Relaxed surfaces of KV2AsMo2O12 (P212121)

Miller indices refer to the conventional cell with roughly a = 10.2 Å, b = 10.2 Å, c = 10.2 Å. A slab's termination, or an adsorbate's site, needn't be the most stable one. Unless it was free, the lattice is the bulk crystal's, which may come from another functional.

A (101) slab (8 As, 8 K, 16 Mo, 96 O and 16 V atoms, net moment 2 μB), relaxed in r2SCAN+rVV10 with the first 78 atoms held:
144
Lattice="10.3319 0 0 0 14.3985 0 0 0 31.6589" pbc="T T F"
O 9.247 2.848 12.014
O 8.719 8.542 12.006
Mo 8.933 12.781 12.002
K 6.025 10.68 12.068
O 4.778 5.396 12.284
O 1.085 9.662 12.401
O 9.979 5.523 12.504
O 9.427 14.331 12.743
O 9.044 11.172 12.793
O 5.097 13.674 12.794
Mo 7.802 2.393 12.919
K 4.307 2.522 13.034
O 6.826 3.815 13.286
V 6.388 5.756 13.361
O 6.071 7.765 13.372
O 3.506 10.942 13.359
O 1.288 3.251 13.52
V 9.739 9.461 13.513
As 9.683 6.194 14.012
O 0.069 7.72 14.029
O 7.479 13.37 14.21
O 8.019 6.306 14.345
As 5.815 13.703 14.32
O 8.254 1.707 14.487
O 8.179 9.214 14.733
O 10.249 12.831 14.752
V 9.11 14.357 14.753
O 5.249 5.769 14.887
Mo 6.565 8.519 14.916
O 5.554 9.952 14.947
O 5.519 0.818 14.979
O 0.388 1.039 15.105
Mo 1.399 2.472 15.136
O 0.353 10.173 15.073
O 0.083 5.222 15.165
O 3.013 1.777 15.319
V 3.944 11.032 15.3
O 5.083 12.558 15.3
O 3.088 9.284 15.565
O 2.853 4.685 15.707
As 0.649 11.686 15.732
O 2.313 12.02 15.842
O 5.235 3.27 16.023
As 4.517 4.797 16.04
V 4.573 1.53 16.539
O 6.454 7.74 16.532
O 8.671 0.049 16.693
O 0.905 3.225 16.68
V 1.222 5.235 16.691
O 1.66 7.176 16.766
K 9.473 8.469 17.018
Mo 2.636 8.598 17.133
O 4.261 11.058 17.309
O 10.263 11.715 17.258
O 3.878 14.217 17.259
O 4.813 5.468 17.548
O 6.25 1.328 17.651
O 9.943 5.595 17.768
K 0.859 0.31 17.985
O 3.553 2.449 18.046
O 4.081 8.143 18.038
Mo 3.767 12.608 18.05
Mo 7.696 0.427 18.112
O 1.613 9.698 18.095
V 5.759 7.033 18.248
O 2.078 4.983 18.441
O 7.319 5.815 18.505
O 2.153 12.43 18.747
O 7.244 13.262 18.81
V 0.593 11.212 19.003
Mo 2.53 3.42 19.139
O 8.719 1.397 19.205
Mo 8.933 5.637 19.201
O 6.779 8.547 19.156
O 9.247 10.102 19.213
K 6.025 3.536 19.267
O 4.778 12.65 19.483
O 1.085 2.518 19.601
O 4.032 9.126 8.264
O 2.905 1.886 8.45
O 1.108 12.017 8.418
As 4.25 12.224 9.064
K 9.209 1.878 9.496
O 8.638 7.317 9.524
O 5.591 13.155 9.65
O 3 13.441 9.628
O 0.935 0.258 9.652
V 1.198 12.862 9.748
O 4.19 6.878 9.833
V 4.399 8.837 9.773
O 4.351 4.009 9.904
Mo 2.602 1.215 9.956
O 10.308 4.221 10.114
O 6.245 8.7 10.338
O 4.111 10.936 10.375
O 9.775 12.653 10.436
O 4.217 1.022 10.804
Mo 3.864 5.386 10.776
K 0.77 7.422 10.758
Mo 7.654 7.655 10.87
O 1.798 2.448 10.971
V 5.707 14.276 11.137
O 3.124 8.847 11.169
O 1.768 11.917 11.224
O 2.142 5.208 11.302
O 7.294 12.989 11.449
V 0.6 4.013 11.57
O 7.192 6.088 11.571
O 6.827 1.32 11.834
Mo 2.585 10.444 11.914
O 10.074 12.69 19.84
O 9.02 4.059 19.952
O 9.481 7.182 20.036
O 5.357 6.478 20.068
Mo 7.791 9.672 20.094
K 4.237 9.975 20.209
O 6.812 11.081 20.434
O 3.587 3.816 20.549
O 1.161 10.407 20.705
O 5.908 0.556 20.837
V 9.721 2.165 20.8
V 6.263 12.952 20.804
O 10.194 0.606 21.186
As 9.685 13.147 21.473
O 7.997 13.436 21.469
As 5.823 6.993 21.646
O 8.165 8.919 21.645
O 8.028 2.277 21.75
O 7.581 6.364 21.835
V 9.191 7.18 21.878
O 2.909 8.627 22.026
O 0.3 3.129 22.075
O 10.319 5.7 22.094
O 5.388 12.556 22.061
Mo 6.458 1.538 22.219
Mo 1.422 9.481 22.241
V 3.981 4.25 22.312
O 5.178 2.85 22.486
O 5.033 5.631 22.519
O 0.043 8.275 22.677
O 2.417 4.486 22.942
As 0.503 4.433 23.172
O 1.611 10.577 23.514
O 6.604 0.634 23.627

A (010) slab (4 As, 4 K, 8 Mo, 48 O and 8 V atoms), relaxed in r2SCAN+rVV10 with the first 30 atoms held:
72
Lattice="10.1424 0 0 0 10.22 0 0 0 26.5985" pbc="T T F"
O 2.785 4.597 11.222
O 0.052 4.973 11.639
O 9.361 7.7 11.686
Mo 2.207 0.486 11.9
O 0.512 10.121 12.012
V 1.365 3.543 12.077
O 5.344 3.664 12.215
K 5.752 0.959 12.44
O 2.773 2.109 12.395
As 6.283 7.446 12.65
V 8.939 9.414 12.707
O 6.881 5.908 12.946
O 3.195 9.667 12.911
O 0.291 2.459 13.216
O 7.868 3.432 13.23
O 4.78 7.569 13.382
O 7.346 8.542 13.368
O 8.333 0.798 13.653
O 1.876 4.557 13.688
As 8.931 2.336 13.948
V 6.275 4.304 13.892
K 9.461 6.069 14.158
O 2.298 7.219 14.204
O 9.869 8.774 14.384
V 3.706 8.653 14.522
O 4.559 5.011 14.587
Mo 2.864 5.596 14.698
O 5.853 2.59 14.912
O 5.019 10.083 14.96
O 2.286 9.707 15.377
O 4.039 0.089 7.637
O 5.555 7.109 8.135
O 2.205 1.845 8.288
O 8.321 1.034 8.586
K 3.055 7.869 8.722
V 3.885 1 8.927
As 0.798 2.528 8.872
O 7.649 8.508 8.911
V 6.514 6.952 9.406
O 0.775 6.707 9.5
Mo 7.399 10.163 9.53
O 4.418 2.8 9.57
O 5.669 0.458 9.683
O 8.129 5.929 9.692
O 5.3 5.482 10.103
O 2.9 0.078 10.265
O 0.994 2.354 10.557
Mo 9.652 6.327 10.6
Mo 4.451 4.115 10.771
O 6.087 7.894 11.018
O 8.045 0.007 11.183
O 7.169 5.117 15.416
O 9.126 2.784 15.581
Mo 0.62 9.225 15.827
Mo 5.562 1.217 15.999
O 4.078 7.464 16.041
O 2.171 5.188 16.334
O 9.914 0.372 16.495
O 7.084 0.819 16.907
O 9.546 5.567 16.914
O 0.652 7.91 17.029
O 4.296 1.597 17.099
Mo 7.815 5.053 17.068
V 8.7 1.843 17.193
O 7.565 3.399 17.688
V 1.186 6.11 17.671
As 4.273 7.638 17.727
K 2.016 2.759 17.877
O 6.895 6.144 18.013
O 2.865 6.956 18.31
O 9.659 1.999 18.463
O 1.031 5.2 18.962

A (001) slab (4 As, 4 K, 8 Mo, 48 O and 8 V atoms, net moment 4 μB), relaxed in r2SCAN+rVV10 with the first 24 atoms held:
72
Lattice="10.1424 0 0 0 10.3319 0 0 0 25.9728" pbc="T T F"
V 8.939 4.573 11.237
O 3.261 9.979 11.229
K 0.681 0.859 11.39
Mo 0.69 7.696 11.563
O 9.869 6.25 11.877
V 3.706 6.388 11.999
O 7.346 5.235 12.109
O 7.844 0.905 12.54
As 3.86 9.683 12.768
O 5.362 0.083 12.89
O 6.126 2.853 12.891
O 9.361 3.553 12.951
O 0.782 8.719 13.021
O 4.78 5.249 13.083
O 4.017 8.019 13.082
As 6.283 4.517 13.205
O 2.298 6.071 13.433
O 2.797 0.069 13.864
V 6.437 1.222 13.974
O 0.273 1.085 14.095
Mo 9.453 2.53 14.41
K 9.461 6.025 14.583
O 6.881 4.813 14.743
V 1.204 9.739 14.735
O 0.105 0.008 8.026
As 8.305 6.14 8.008
O 8.911 7.804 8.039
O 3.597 0.564 8.226
O 6.561 6.735 8.33
O 2.31 4.133 8.379
V 9.282 9.383 8.827
O 5.341 9.345 9.483
K 5.689 4.305 9.592
O 8.545 5.476 9.588
V 4.084 0.57 9.722
O 8.195 0.341 9.796
Mo 6.168 7.824 9.798
Mo 2.2 3.718 10.023
O 5.626 1.59 10.253
O 2.853 2.073 10.282
O 0.113 8.829 10.315
O 7.994 2.98 10.56
O 0.506 3.798 10.629
O 7.59 8.173 10.671
O 5.119 6.796 10.759
Mo 7.311 1.407 10.902
O 3.292 4.806 10.918
O 2.289 7.243 10.978
O 7.853 2.077 14.995
Mo 2.831 6.573 15.071
O 6.851 9.972 15.055
O 5.024 1.63 15.214
O 2.552 3.007 15.302
O 9.636 8.964 15.344
O 2.149 8.146 15.413
O 10.029 3.663 15.657
O 4.516 6.756 15.719
O 7.29 7.239 15.691
Mo 7.943 8.884 15.95
Mo 3.974 2.658 16.174
O 1.947 5.507 16.177
V 6.059 5.736 16.251
O 1.597 0.31 16.384
K 4.453 9.471 16.381
O 4.801 4.179 16.49
V 0.861 4.217 17.146
O 3.581 1.569 17.643
O 7.833 9.299 17.593
O 6.545 5.73 17.747
O 1.231 2.638 17.934
O 10.037 5.174 17.947
As 1.838 0.974 17.965

A (100) slab (8 As, 8 K, 16 Mo, 96 O and 16 V atoms), relaxed in r2SCAN+rVV10 with the first 88 atoms held:
144
Lattice="10.22 0 0 0 10.3319 0 0 0 36.3911" pbc="T T F"
O 2.651 2.313 12.07
O 7.7 8.719 12.343
K 6.069 0.859 12.443
Mo 6.241 7.696 12.435
O 5.209 3.878 12.612
O 2.651 5.083 12.833
O 8.774 1.085 12.851
O 0.137 3.506 13.073
O 4.973 8.671 13.176
O 6.556 6.25 13.397
O 2.459 10.249 13.415
O 10.121 9.044 13.637
Mo 9.089 2.53 13.814
K 9.261 6.025 13.805
O 7.63 3.553 13.906
O 2.459 7.479 14.179
V 5.916 4.573 14.328
As 2.774 5.815 14.336
V 3.543 9.11 14.49
O 4.312 5.519 14.934
O 4.557 0.388 15
Mo 0.486 8.933 15.332
O 7.219 0.905 15.423
O 9.707 2.078 15.41
O 5.232 3.013 15.368
O 1.678 5.097 15.399
O 6.788 5.235 15.921
O 4.597 8.254 15.909
O 2.109 9.427 15.897
Mo 5.596 1.399 15.988
O 0.122 7.319 15.951
O 9.667 9.943 16.32
O 9.422 4.813 16.386
V 8.653 1.222 16.83
As 7.884 4.517 16.984
V 0.806 5.759 16.992
O 7.569 2.853 17.141
O 2.52 6.779 17.414
K 4.151 4.307 17.515
Mo 3.979 7.802 17.506
O 5.011 1.288 17.683
O 7.569 0.083 17.905
O 1.446 4.081 17.922
O 10.083 1.66 18.144
O 5.247 6.826 18.247
O 7.761 5.249 18.486
O 3.664 9.247 18.469
O 0.099 6.454 18.708
Mo 1.131 2.636 18.885
K 0.959 9.473 18.877
O 2.59 1.613 18.977
O 7.761 8.019 19.25
V 4.304 0.593 19.399
As 7.446 9.683 19.407
V 6.677 6.388 19.561
O 5.908 9.979 20.005
O 5.663 4.778 20.072
O 4.988 2.153 20.44
Mo 9.734 6.565 20.403
O 8.542 0.069 20.47
O 0.513 3.088 20.482
O 3.001 4.261 20.494
O 8.111 6.071 20.968
O 5.623 7.244 20.981
O 10.098 8.179 21.023
O 3.432 10.263 20.992
Mo 4.624 3.767 21.059
O 0.553 5.554 21.391
O 0.798 0.353 21.457
V 1.567 3.944 21.901
As 2.336 0.649 22.055
V 9.414 9.739 22.063
O 2.651 2.313 22.212
O 7.7 8.719 22.485
K 6.069 0.859 22.586
Mo 6.241 7.696 22.577
O 5.209 3.878 22.754
O 8.774 1.085 22.994
O 2.651 5.083 22.976
O 0.137 3.506 23.215
O 4.973 8.671 23.319
O 6.556 6.25 23.54
O 2.459 10.249 23.558
O 10.121 9.044 23.779
K 9.261 6.025 23.948
Mo 9.089 2.53 23.956
O 7.63 3.553 24.049
O 2.459 7.479 24.321
O 1.164 3.486 7.37
O 5.862 6.532 7.854
O 0.156 1.035 8.176
O 2.963 1.406 8.539
Mo 1.248 2.306 8.572
O 0.777 6.673 8.68
K 1.498 9.158 8.833
As 7.645 9.939 8.877
O 7.66 8.244 9.048
O 5.671 10.17 9.078
V 6.641 6.616 9.219
V 4.359 0.82 9.481
O 8.364 5.816 9.525
Mo 9.941 6.538 10.019
O 5.925 4.938 10.064
O 0.806 3.019 10.165
O 5.177 2.232 10.277
O 3.161 4.365 10.412
O 8.198 0.132 10.453
O 5.712 7.37 10.775
O 9.9 8.143 10.791
Mo 4.786 3.915 10.882
O 3.491 10.317 10.892
O 0.83 0.25 11.249
O 0.423 5.474 11.269
V 1.572 3.965 11.69
V 9.322 9.761 11.817
As 2.295 0.674 11.944
As 2.815 5.84 24.447
V 6.008 4.595 24.574
V 3.538 9.131 24.701
O 4.687 0.308 25.122
O 4.28 5.416 25.142
O 1.619 5.151 25.499
Mo 0.324 9.081 25.509
O 9.618 2.204 25.616
O 5.43 2.977 25.6
O 7.132 5.298 25.938
O 1.949 9.531 25.98
O 10.153 7.398 26.114
O 4.304 8.185 26.226
O 9.405 10.104 26.327
Mo 5.389 1.373 26.372
O 6.966 0.65 26.866
V 0.751 5.986 26.91
V 8.689 1.45 27.172
O 7.67 3.078 27.343
O 9.659 5.004 27.313
As 7.685 4.773 27.514
K 3.612 3.992 27.558
O 4.333 1.507 27.711
Mo 3.862 7.472 27.819
O 2.147 6.572 27.852
O 4.954 6.201 28.215
O 9.468 1.366 28.537
O 3.946 8.652 29.021
